Relaxed structures from a DFT study of an O vacancy holding one H in amorphous In-Ga-Zn oxide (In:Ga:Zn = 4:2:3)

They can include metastable forms and reference structures, such as a clean host or a free molecule. Learned potentials proposed many of the starting structures, and made any amorphous part.

A periodic cell (Ga16HIn32O95Zn24, charge +1), relaxed in r2SCAN:
168
Lattice="12.9624 0 0 0 12.9624 0 0 0 12.9624" pbc="T T T"
Ga 0.835 9.059 0.014
In 1.124 5.627 0.269
O 2.373 10.054 0.28
Zn 4.627 4.238 0.51
Zn 2.655 1.653 0.646
O 9.573 12.286 0.649
Zn 1.554 11.822 0.651
Zn 4.963 11.773 0.795
O 12.645 11.981 0.778
O 9.736 5.149 0.904
Ga 9.621 1.113 0.994
In 6.301 1.7 1.002
O 12.894 4.094 1.173
O 7.613 7.569 1.182
O 12.452 9.03 1.228
O 3.113 12.723 1.204
In 9.76 7.337 1.289
O 4.064 7.388 1.313
Zn 5.917 6.695 1.442
In 7.456 9.627 1.358
In 11.019 10.752 1.386
O 11.265 1.697 1.483
O 6.274 3.664 1.496
Zn 3.487 9.23 1.744
O 1.075 1.796 1.755
O 5.255 10.098 1.856
Zn 11.203 4.75 1.982
O 9.566 9.389 2.107
O 5.569 0.11 2.203
O 8.217 1.259 2.216
O 1.167 6.372 2.156
O 3.771 4.418 2.406
In 12.643 0.286 2.551
O 11.193 6.754 2.695
In 3.093 6.417 2.924
Ga 0.388 3.191 2.955
In 0.065 7.951 2.98
Zn 7.326 12.637 2.997
O 2.213 8.76 3.148
Ga 6.265 4.178 3.243
O 7.543 10.75 3.2
O 11.159 11.927 3.185
In 3.417 12.739 3.216
O 6.098 6.008 3.257
O 11.772 4.019 3.689
Ga 3.443 3.246 3.804
O 1.34 12.167 3.831
Zn 8.611 1.927 4.029
O 7.872 3.736 3.989
Zn 9.064 9.739 4.034
O 12.911 1.696 4.135
O 1.721 3.843 4.106
In 5.703 10.224 4.077
Zn 1.729 10.238 4.341
O 3.356 1.454 4.377
Zn 11.236 5.807 4.408
O 12.59 9.488 4.375
O 3.884 11.14 4.436
O 5.164 3.354 4.541
Ga 6.639 7.119 4.593
O 5.222 8.278 4.614
O 8.239 8.062 4.709
O 7.329 0.529 4.812
O 2.943 6.326 4.978
O 12.913 6.68 4.991
In 11.723 11.319 5.081
Zn 11.526 2.555 5.192
In 1.273 0.644 5.517
In 5.657 1.597 5.568
O 9.67 2.264 5.613
In 1.257 5.197 5.618
O 9.682 10.801 5.604
O 9.935 5.514 5.744
In 8.198 4.223 5.926
In 3.569 8.059 5.939
O 6.548 10.818 5.922
Zn 8.058 11.992 5.946
O 12.299 0.038 6.166
O 6.996 6.106 6.155
In 12.903 8.366 6.242
O 1.842 9.287 6.151
Zn 4.002 11.42 6.399
O 12.572 3.755 6.53
In 8.991 7.234 6.491
O 4.818 0.246 6.872
O 2.257 12.182 6.903
O 1.987 1.952 6.992
O 6.919 2.685 6.964
O 10.884 7.898 7.031
O 12.329 10.298 7.01
Zn 10.981 4.557 7.247
O 4.254 9.644 7.204
O 1.886 4.803 7.557
O 4.395 6.833 7.561
H 8.523 9.247 7.591
In 10.318 9.918 7.588
Zn 6.217 9.972 7.563
In 8.964 1.869 7.666
Ga 0.936 3.209 7.806
O 9.168 3.99 7.764
O 7.966 12.886 7.836
Zn 3.211 0.789 7.945
Ga 6.317 6.497 7.92
In 1.202 10.757 7.964
Zn 11.797 12.929 8.025
O 0.291 7.689 8.282
Zn 5.99 12.853 8.428
O 10.764 1.524 8.523
O 8.26 6.657 8.456
O 6.295 8.296 8.61
O 5.807 4.841 8.713
In 3.604 5.207 8.687
O 10.452 11.633 8.65
Ga 6.411 3.094 8.771
Ga 11.509 7.3 8.836
O 11.026 5.507 8.952
In 4.156 8.576 9.053
O 5.743 11.098 9.143
O 5.517 1.589 9.284
Ga 8.828 12.057 9.266
O 0.198 12.196 9.274
O 0.364 2.627 9.418
Zn 8.993 5.033 9.395
O 10.399 8.702 9.548
O 2.24 9.67 9.479
O 8.02 2.641 9.666
In 8.272 8.441 9.705
O 3.148 0.316 9.81
O 3.339 3.53 9.833
O 3.15 6.869 10.02
Zn 11.433 2.249 10.096
In 1.172 7.79 10.204
O 8.261 10.586 10.246
In 1.214 0.894 10.332
Zn 11.989 5.161 10.641
O 12.153 7.159 10.713
O 8.997 0.051 10.844
In 4.653 1.034 11.117
In 6.187 10.303 11.073
Ga 8.081 1.622 11.171
Ga 2.251 3.865 11.205
O 0.805 5.002 11.247
O 8.519 5.176 11.236
O 4.355 9.097 11.155
In 3 10.822 11.163
O 7.051 8.307 11.316
In 12.353 11.725 11.338
O 12.177 0.911 11.388
Ga 11.142 8.748 11.358
O 12.945 9.563 11.369
O 11.161 3.618 11.54
O 1.485 12.142 11.665
O 4.719 11.862 11.835
O 6.593 1.041 12.027
O 1.622 2.282 11.998
O 10.646 10.601 11.951
Ga 8.963 11.488 12.013
Zn 7.428 6.589 12.058
In 3.899 7.041 12.091
O 1.692 7.537 12.325
O 9.882 7.89 12.307
Ga 9.529 4.152 12.368
O 3.046 4.961 12.563
O 5.634 5.918 12.599
O 8.954 2.365 12.653
O 7.32 10.946 12.769
O 4.357 2.201 12.92
In 12.582 2.364 12.911

A periodic cell (Ga16HIn32O95Zn24, charge +1), relaxed in HSE06:
168
Lattice="12.9624 0 0 0 12.9624 0 0 0 12.9624" pbc="T T T"
Ga 0.838 9.046 0.018
In 1.121 5.625 0.27
O 2.38 10.036 0.274
Zn 4.621 4.222 0.517
Zn 2.638 1.628 0.633
Zn 1.556 11.8 0.644
O 9.578 12.279 0.636
Zn 4.95 11.77 0.803
O 12.646 11.974 0.772
O 9.729 5.159 0.895
Ga 9.616 1.105 0.983
In 6.291 1.697 1.007
O 12.889 4.096 1.167
O 7.607 7.598 1.197
O 12.474 9.05 1.244
O 3.103 12.711 1.217
In 9.743 7.344 1.29
O 4.057 7.364 1.325
In 7.46 9.644 1.366
In 11.023 10.752 1.38
O 11.262 1.682 1.462
O 6.25 3.643 1.521
Zn 5.926 6.695 1.453
O 1.046 1.795 1.741
Zn 3.495 9.21 1.75
O 5.259 10.095 1.863
Zn 11.211 4.781 1.962
O 1.165 6.386 2.14
O 9.567 9.401 2.099
O 5.566 0.116 2.197
O 8.222 1.255 2.208
In 12.63 0.285 2.54
O 3.817 4.412 2.47
O 11.188 6.768 2.687
Ga 0.355 3.182 2.948
In 3.075 6.397 2.923
In 0.064 7.955 2.978
Zn 7.314 12.644 3.001
O 2.198 8.76 3.135
O 7.536 10.75 3.203
O 11.182 11.906 3.177
In 3.387 12.718 3.22
Ga 6.166 4.161 3.268
O 6.105 5.999 3.273
O 11.745 4.021 3.671
Ga 3.381 3.209 3.819
O 1.32 12.136 3.825
Zn 8.603 1.942 4.022
O 7.764 3.7 4.044
Zn 9.061 9.729 4.032
O 12.88 1.691 4.121
O 1.683 3.883 4.075
In 5.712 10.22 4.087
O 3.158 1.436 4.314
Zn 1.708 10.216 4.341
Zn 11.249 5.813 4.401
O 12.584 9.467 4.391
O 3.914 11.155 4.433
O 5.1 3.251 4.552
Ga 6.644 7.111 4.603
O 5.24 8.284 4.639
O 8.242 8.053 4.724
O 7.359 0.519 4.82
O 2.94 6.343 4.97
O 12.919 6.679 5.004
In 11.735 11.304 5.072
Zn 11.518 2.587 5.183
In 1.265 0.641 5.487
In 5.755 1.605 5.625
O 9.66 2.294 5.616
In 1.268 5.208 5.616
O 9.705 10.784 5.601
O 9.934 5.528 5.736
In 8.22 4.233 5.929
In 3.58 8.059 5.944
O 6.558 10.815 5.925
Zn 8.078 11.976 5.96
O 1.856 9.266 6.141
O 12.321 -0.001 6.157
O 7.001 6.102 6.162
In 12.921 8.362 6.252
Zn 3.996 11.424 6.394
O 12.569 3.771 6.53
In 9.001 7.237 6.493
O 4.823 0.272 6.862
O 2.258 12.177 6.905
O 1.958 1.941 6.971
O 6.944 2.705 6.997
O 10.891 7.901 7.034
O 12.357 10.283 7.022
O 4.245 9.644 7.218
Zn 10.986 4.584 7.252
O 1.907 4.785 7.532
O 4.388 6.834 7.565
H 8.542 9.251 7.6
In 10.347 9.914 7.581
Zn 6.201 9.982 7.569
In 8.977 1.892 7.68
Ga 0.935 3.205 7.79
O 9.176 4.003 7.766
O 7.974 12.909 7.836
Zn 3.197 0.797 7.922
Ga 6.317 6.497 7.917
In 1.205 10.776 7.979
Zn 11.8 12.928 8.016
O 0.303 7.683 8.282
O 8.265 6.676 8.442
Zn 5.993 12.867 8.43
O 10.762 1.519 8.529
O 6.288 8.29 8.598
O 10.436 11.637 8.605
O 5.806 4.849 8.715
In 3.597 5.223 8.687
Ga 6.421 3.108 8.798
Ga 11.523 7.311 8.839
O 11.033 5.525 8.958
In 4.16 8.573 9.055
O 5.76 11.109 9.154
O 5.544 1.597 9.312
Ga 8.833 12.065 9.256
O 0.196 12.199 9.286
O 0.38 2.619 9.404
Zn 9.007 5.064 9.39
O 10.41 8.704 9.548
O 2.245 9.68 9.485
O 8.028 2.648 9.676
In 8.281 8.467 9.663
O 3.148 0.382 9.803
O 3.343 3.58 9.846
O 3.146 6.883 10.024
Zn 11.458 2.243 10.096
In 1.179 7.812 10.199
O 8.27 10.592 10.228
In 1.219 0.894 10.337
Zn 11.993 5.176 10.652
O 12.177 7.175 10.703
O 8.981 0.049 10.837
In 4.66 1.022 11.121
O 4.371 9.087 11.147
In 6.201 10.292 11.064
Ga 8.077 1.622 11.174
Ga 2.249 3.865 11.215
O 8.519 5.174 11.232
In 3.011 10.79 11.188
O 0.8 4.992 11.271
O 7.088 8.308 11.277
O 12.2 0.91 11.395
Ga 11.155 8.76 11.353
O 12.957 9.567 11.381
In 12.378 11.73 11.353
O 11.159 3.625 11.538
O 1.509 12.13 11.654
O 4.719 11.85 11.832
O 10.664 10.618 11.926
O 6.591 1.056 12.04
O 1.613 2.286 11.996
Zn 7.395 6.579 12.016
Ga 8.974 11.484 11.999
In 3.884 7.027 12.1
O 1.693 7.53 12.319
O 9.941 7.894 12.333
Ga 9.527 4.154 12.366
O 8.962 2.365 12.645
O 3.037 4.957 12.586
O 5.62 5.927 12.603
O 7.34 10.916 12.749
O 4.347 2.184 12.914
In 12.58 2.368 12.911

A periodic cell (Ga16HIn32O95Zn24, charge -1), relaxed in r2SCAN:
168
Lattice="12.9624 0 0 0 12.9624 0 0 0 12.9624" pbc="T T T"
O 4.348 2.218 0.02
In 1.127 5.616 0.316
O 2.366 10.069 0.259
Zn 4.634 4.254 0.558
Zn 1.527 11.865 0.57
O 9.546 12.303 0.569
Zn 2.655 1.66 0.716
Zn 4.964 11.778 0.793
O 12.667 12.029 0.868
Ga 9.617 1.089 1.021
In 6.337 1.683 1.036
O 9.739 5.081 0.975
O 12.925 4.04 1.196
O 7.603 7.568 1.151
O 12.456 9.03 1.213
O 3.106 12.711 1.203
In 9.736 7.295 1.326
O 4.059 7.423 1.301
In 7.489 9.648 1.323
In 11.008 10.793 1.309
Zn 5.901 6.727 1.446
O 11.253 1.705 1.511
O 6.249 3.634 1.576
Zn 3.49 9.276 1.715
O 5.29 10.083 1.821
O 1.099 1.763 1.853
Zn 11.257 4.734 1.999
O 9.561 9.374 2
O 5.62 0.063 2.184
O 1.129 6.376 2.196
O 8.237 1.236 2.279
O 3.753 4.53 2.412
In 12.627 0.243 2.634
O 11.188 6.748 2.72
In 3.063 6.526 2.941
Ga 0.42 3.142 3.012
In 0.043 7.981 2.99
O 2.251 8.758 3.138
O 11.069 11.949 3.126
Zn 7.336 12.619 3.087
O 6.157 6.052 3.243
O 7.579 10.718 3.224
In 3.391 12.782 3.233
Ga 6.312 4.23 3.292
O 11.821 4.042 3.727
Ga 3.531 3.363 3.822
O 1.38 12.198 3.834
O 7.915 3.767 4.022
Zn 9.165 9.685 3.994
In 5.714 10.223 4.035
Zn 8.595 1.93 4.08
O 12.856 1.664 4.226
O 1.761 3.778 4.158
O 3.738 1.547 4.252
Zn 11.209 5.833 4.444
O 12.692 9.497 4.414
Zn 1.695 10.233 4.366
O 3.898 11.14 4.383
Ga 6.657 7.145 4.601
O 5.229 8.294 4.636
O 5.191 3.605 4.672
O 8.254 8.057 4.657
O 7.277 0.565 4.881
O 2.937 6.331 4.993
O 12.906 6.659 5.021
In 11.173 11.018 5.009
Zn 11.48 2.636 5.185
In 0.988 0.395 5.622
In 5.594 1.7 5.568
O 9.66 2.292 5.638
In 1.262 5.181 5.622
O 9.901 5.604 5.791
In 8.168 4.294 5.969
In 3.594 8.05 5.972
O 6.366 10.922 5.962
O 12.058 12.628 6.086
O 6.985 6.155 6.179
O 1.863 9.226 6.161
Zn 7.833 12.152 6.248
In 12.92 8.325 6.297
Zn 4.173 11.463 6.337
In 8.982 7.373 6.55
O 12.538 3.789 6.553
O 2.337 12.107 6.794
O 4.804 0.342 6.929
O 1.773 1.778 6.991
O 6.883 2.775 6.981
O 10.937 7.87 7.147
O 4.211 9.65 7.25
O 12.463 10.149 7.249
O 9.32 11.384 7.239
Zn 10.955 4.618 7.257
O 1.965 4.652 7.503
H 8.541 8.954 7.534
O 4.376 6.814 7.594
Zn 6.173 9.988 7.602
In 8.956 1.906 7.681
Ga 0.88 3.156 7.8
O 9.178 3.987 7.774
Zn 3.116 0.712 7.913
In 1.375 10.691 7.929
Ga 6.309 6.479 7.951
In 10.56 9.903 7.958
Zn 11.768 12.753 7.99
O 7.791 0.198 8.09
O 0.351 7.451 8.307
O 10.732 1.362 8.513
O 8.201 6.559 8.533
O 6.274 8.3 8.607
Zn 5.889 12.919 8.567
In 3.591 5.164 8.715
Ga 6.42 3.116 8.807
O 5.767 4.846 8.759
Ga 11.545 7.182 8.885
O 11.001 5.417 9.028
In 4.148 8.54 9.081
Ga 8.98 12.027 9.087
O 0.404 12.283 9.077
O 5.649 11.113 9.165
O 10.828 11.53 9.348
O 5.493 1.678 9.389
O 0.326 2.647 9.447
Zn 8.947 4.957 9.466
O 2.248 9.597 9.517
O 10.386 8.572 9.634
O 8.031 2.745 9.739
In 8.237 8.4 9.675
O 3.159 0.326 9.819
O 3.299 3.503 9.882
Zn 11.406 2.145 10.077
O 3.158 6.821 10.056
O 8.277 10.563 10.113
In 1.169 7.725 10.231
In 1.209 0.879 10.334
Zn 11.975 5.068 10.698
O 8.951 0.025 10.761
O 12.162 7.079 10.761
In 6.203 10.305 11.04
In 12.24 11.634 11.003
In 4.616 1.071 11.173
Ga 8.061 1.581 11.156
O 4.369 9.082 11.172
In 3.007 10.813 11.158
Ga 2.234 3.834 11.264
O 0.788 4.961 11.312
O 8.51 5.15 11.32
O 7.056 8.305 11.318
O 12.91 9.503 11.328
O 12.176 0.839 11.361
Ga 11.127 8.656 11.434
O 11.13 3.525 11.571
O 1.381 12.038 11.575
O 4.701 11.87 11.842
Ga 8.98 11.479 11.912
O 6.57 1.046 12.049
O 1.61 2.231 12.044
O 10.623 10.505 12.03
Zn 7.472 6.611 12.106
In 3.907 7.029 12.105
O 9.892 7.71 12.32
Ga 9.511 4.099 12.425
O 1.69 7.528 12.353
O 3.04 4.948 12.595
O 5.639 5.906 12.622
O 8.903 2.323 12.687
O 7.348 10.932 12.7
In 12.557 2.29 12.925
Ga 0.827 9.079 12.952

A periodic cell (Ga16HIn32O95Zn24, charge -1), relaxed in HSE06:
168
Lattice="12.9624 0 0 0 12.9624 0 0 0 12.9624" pbc="T T T"
O 4.339 2.209 0.008
In 1.127 5.609 0.32
O 2.361 10.052 0.252
Zn 4.619 4.249 0.568
Zn 1.528 11.852 0.558
O 9.546 12.302 0.56
Zn 2.645 1.645 0.709
Zn 4.957 11.778 0.795
O 12.677 12.026 0.882
Ga 9.614 1.088 1.011
In 6.329 1.688 1.035
O 9.748 5.086 0.974
O 7.602 7.592 1.142
O 12.932 4.038 1.202
O 12.469 9.049 1.223
O 3.097 12.703 1.224
In 9.728 7.303 1.325
O 4.046 7.413 1.303
In 7.492 9.661 1.329
In 11.01 10.803 1.298
O 11.259 1.693 1.484
Zn 5.901 6.743 1.451
O 6.221 3.617 1.603
Zn 3.49 9.267 1.711
O 5.289 10.078 1.825
O 1.101 1.763 1.872
Zn 11.274 4.755 1.996
O 9.558 9.386 1.99
O 5.633 0.067 2.155
O 1.114 6.4 2.178
O 8.246 1.241 2.272
O 3.742 4.552 2.426
In 12.626 0.249 2.624
O 11.177 6.762 2.726
In 3.035 6.536 2.937
Ga 0.416 3.131 3.024
In 0.03 7.991 2.986
O 2.24 8.759 3.128
O 11.089 11.943 3.113
Zn 7.328 12.628 3.079
O 6.188 6.06 3.243
O 7.558 10.716 3.225
In 3.366 12.788 3.245
Ga 6.306 4.239 3.307
O 11.824 4.04 3.723
Ga 3.531 3.373 3.822
O 1.378 12.199 3.851
O 7.897 3.765 4.047
Zn 9.148 9.676 3.992
In 5.704 10.221 4.034
Zn 8.586 1.934 4.086
O 3.776 1.557 4.209
O 12.842 1.647 4.231
O 1.759 3.776 4.164
O 12.692 9.478 4.429
Zn 1.689 10.218 4.371
O 3.909 11.158 4.372
Zn 11.22 5.834 4.45
Ga 6.659 7.144 4.614
O 5.18 3.614 4.68
O 8.254 8.052 4.68
O 5.239 8.3 4.657
O 7.266 0.57 4.876
O 2.93 6.351 4.981
O 12.915 6.651 5.043
In 11.168 11.004 4.977
Zn 11.482 2.651 5.19
In 0.96 0.366 5.628
In 5.6 1.714 5.564
O 9.662 2.288 5.644
In 1.278 5.184 5.621
O 9.898 5.609 5.794
In 8.169 4.298 5.979
In 3.601 8.048 5.982
O 6.339 10.925 5.959
O 12.061 12.567 6.099
O 6.982 6.147 6.181
O 1.874 9.213 6.158
Zn 7.819 12.144 6.246
In 12.936 8.32 6.308
Zn 4.177 11.467 6.332
O 12.535 3.796 6.563
In 8.989 7.369 6.557
O 2.337 12.098 6.803
O 4.803 0.365 6.92
O 1.745 1.758 6.969
O 6.881 2.781 6.979
O 10.938 7.883 7.146
Zn 10.953 4.631 7.266
O 4.2 9.645 7.27
O 12.504 10.104 7.316
O 9.253 11.307 7.278
O 1.987 4.626 7.478
H 8.522 8.926 7.546
O 4.363 6.81 7.596
Zn 6.163 9.988 7.607
In 8.969 1.915 7.685
Ga 0.884 3.147 7.785
O 9.175 3.987 7.773
Zn 3.11 0.721 7.899
Ga 6.305 6.471 7.947
In 1.394 10.695 7.948
In 10.586 9.914 7.956
Zn 11.771 12.762 8.002
O 7.816 0.212 8.07
O 0.361 7.425 8.302
O 10.746 1.384 8.502
O 8.192 6.555 8.526
Zn 5.906 12.936 8.549
O 6.261 8.286 8.597
O 5.757 4.842 8.748
In 3.585 5.17 8.711
Ga 6.422 3.116 8.803
Ga 11.552 7.193 8.878
O 10.995 5.436 9.032
In 4.152 8.528 9.084
Ga 8.963 12.008 9.085
O 0.409 12.283 9.088
O 5.689 11.126 9.17
O 10.823 11.543 9.341
O 5.515 1.678 9.407
O 0.353 2.636 9.437
Zn 8.946 4.968 9.467
O 2.259 9.596 9.528
In 8.239 8.409 9.634
O 10.389 8.581 9.626
O 8.029 2.748 9.738
O 3.158 0.388 9.816
O 3.292 3.542 9.889
Zn 11.438 2.144 10.073
O 3.154 6.827 10.057
O 8.285 10.554 10.124
In 1.172 7.735 10.219
In 1.216 0.874 10.345
Zn 11.966 5.093 10.708
O 12.178 7.099 10.741
O 8.924 0.019 10.754
In 6.216 10.29 11.031
In 12.249 11.637 10.984
In 4.627 1.063 11.173
Ga 8.056 1.584 11.152
O 4.383 9.071 11.167
In 3.013 10.778 11.186
Ga 2.22 3.834 11.266
O 0.768 4.946 11.341
O 8.513 5.149 11.327
O 7.082 8.298 11.278
O 12.913 9.51 11.33
O 12.194 0.836 11.362
Ga 11.133 8.672 11.421
O 11.132 3.533 11.572
O 1.398 12.022 11.562
O 4.694 11.86 11.835
Ga 8.982 11.477 11.905
O 10.637 10.523 12.017
O 6.569 1.066 12.057
O 1.594 2.236 12.051
Zn 7.441 6.603 12.083
In 3.888 7.014 12.109
O 1.682 7.521 12.341
O 9.955 7.707 12.342
Ga 9.512 4.101 12.43
O 3.027 4.949 12.598
O 5.62 5.915 12.628
O 8.913 2.323 12.675
O 7.355 10.906 12.689
In 12.55 2.307 12.917
Ga 0.82 9.066 12.947

A periodic cell (Ga16HIn32O95Zn24, charge +1), relaxed in r2SCAN:
168
Lattice="12.9624 0 0 0 12.9624 0 0 0 12.9624" pbc="T T T"
O 4.317 2.198 0.007
In 1.105 5.626 0.278
O 2.345 10.069 0.262
Zn 4.587 4.236 0.532
Zn 1.491 11.852 0.607
Zn 2.622 1.659 0.701
Zn 4.87 11.769 0.839
O 9.605 12.372 0.765
O 9.699 5.061 0.891
O 12.637 12.056 0.941
Ga 9.599 1.21 1.054
In 6.251 1.687 1.052
O 12.901 4.071 1.148
O 7.597 7.522 1.117
O 12.451 9.041 1.218
O 3.07 12.715 1.225
In 9.751 7.269 1.258
O 4.041 7.387 1.283
In 7.426 9.592 1.308
Zn 5.882 6.672 1.398
In 11.064 10.769 1.42
O 6.242 3.668 1.491
O 11.238 1.774 1.553
Zn 3.485 9.236 1.714
O 1.054 1.788 1.8
O 5.293 10.069 1.822
Zn 11.188 4.665 1.942
O 9.527 9.374 1.869
O 5.574 0.059 2.219
O 8.165 1.282 2.234
O 1.146 6.383 2.164
O 3.721 4.45 2.397
In 12.618 0.27 2.682
O 11.194 6.745 2.658
In 3.075 6.472 2.939
Ga 0.415 3.184 2.974
In 0.074 7.982 2.983
Zn 7.34 12.598 3.027
O 2.258 8.751 3.144
Ga 6.29 4.191 3.235
O 6.048 6.008 3.211
O 7.61 10.689 3.213
In 3.422 12.749 3.246
O 11.084 11.909 3.25
O 11.793 4.013 3.673
Ga 3.482 3.304 3.828
Zn 9.146 9.561 3.85
O 1.402 12.208 3.854
O 7.906 3.765 3.959
Zn 8.574 1.923 4.058
O 1.737 3.823 4.149
In 5.758 10.195 4.098
O 12.925 1.706 4.2
O 3.547 1.491 4.375
Zn 11.254 5.795 4.355
O 12.779 9.553 4.391
Zn 1.773 10.244 4.362
O 3.932 11.121 4.422
O 5.193 3.469 4.584
Ga 6.53 7.069 4.593
O 5.158 8.272 4.6
O 8.089 8.049 4.672
H 10.415 9.332 4.733
O 7.282 0.541 4.812
O 2.923 6.35 4.995
O 12.888 6.69 5.009
In 11.528 11.195 5.138
Zn 11.518 2.592 5.186
In 1.246 0.567 5.575
In 5.602 1.628 5.556
O 9.665 2.296 5.609
In 1.258 5.211 5.637
O 9.958 5.49 5.705
In 8.177 4.212 5.92
In 3.582 8.073 5.987
O 6.458 10.88 5.985
Zn 8.007 12.044 6.023
O 6.96 6.059 6.126
O 12.317 12.87 6.148
O 1.868 9.261 6.218
In 9.026 7.229 6.332
In 12.889 8.371 6.255
O 9.749 11.293 6.276
Zn 4.203 11.425 6.392
O 12.574 3.763 6.544
O 2.39 12.144 6.855
O 4.873 0.291 6.952
O 1.964 1.887 7.027
O 6.908 2.696 6.967
O 10.777 7.989 7.104
O 12.375 10.249 7.103
Zn 10.974 4.558 7.241
O 4.33 9.653 7.286
O 1.919 4.751 7.555
O 4.383 6.786 7.552
In 8.993 1.888 7.66
Zn 6.362 10.034 7.718
Ga 0.936 3.182 7.81
O 9.15 4.005 7.761
In 10.426 10.015 7.835
O 7.98 0.035 7.896
Ga 6.306 6.469 7.881
In 1.318 10.73 7.893
Zn 3.21 0.727 7.969
Zn 11.808 12.906 7.983
O 0.252 7.577 8.248
O 8.303 6.688 8.326
O 10.799 1.508 8.492
Zn 6.041 12.934 8.505
O 8.36 10.204 8.586
O 5.837 4.84 8.737
In 3.621 5.155 8.703
O 6.272 8.214 8.655
Ga 6.45 3.095 8.784
Ga 11.473 7.268 8.843
O 11.001 5.479 8.96
In 4.15 8.524 9.059
Ga 8.863 11.95 9.123
O 0.331 12.239 9.131
O 10.686 11.653 9.192
O 5.902 11.189 9.299
O 5.531 1.637 9.373
O 0.382 2.634 9.445
Zn 8.993 5.065 9.373
O 2.215 9.615 9.486
In 8.252 8.352 9.641
O 10.387 8.661 9.614
O 8.06 2.593 9.681
O 3.148 0.274 9.857
O 3.344 3.497 9.876
O 3.137 6.829 10.01
Zn 11.443 2.244 10.078
In 1.155 7.721 10.17
In 1.197 0.866 10.352
Zn 11.983 5.133 10.655
O 12.154 7.119 10.708
O 8.634 12.722 10.789
In 12.183 11.659 10.971
Ga 8.005 1.517 11.143
In 2.92 10.822 11.149
In 4.611 1.053 11.159
Ga 2.216 3.836 11.215
O 0.809 5.012 11.238
O 8.485 5.198 11.202
O 4.323 9.071 11.16
In 6.065 10.315 11.166
O 12.85 9.554 11.341
O 12.115 0.857 11.357
O 7.205 8.505 11.351
Ga 11.116 8.675 11.402
O 11.145 3.596 11.526
O 1.319 12.057 11.617
O 4.636 11.841 11.885
O 1.591 2.246 12.019
O 10.554 10.577 11.978
O 6.539 1.032 12.082
Zn 7.467 6.677 12.075
In 3.855 7.016 12.084
Ga 9.012 11.591 12.214
Ga 9.49 4.122 12.307
O 1.656 7.545 12.305
O 9.885 7.698 12.255
O 5.645 5.969 12.526
O 8.964 2.292 12.569
O 3.029 4.951 12.564
O 7.367 10.934 12.704
In 12.554 2.288 12.934
Ga 0.806 9.084 12.933
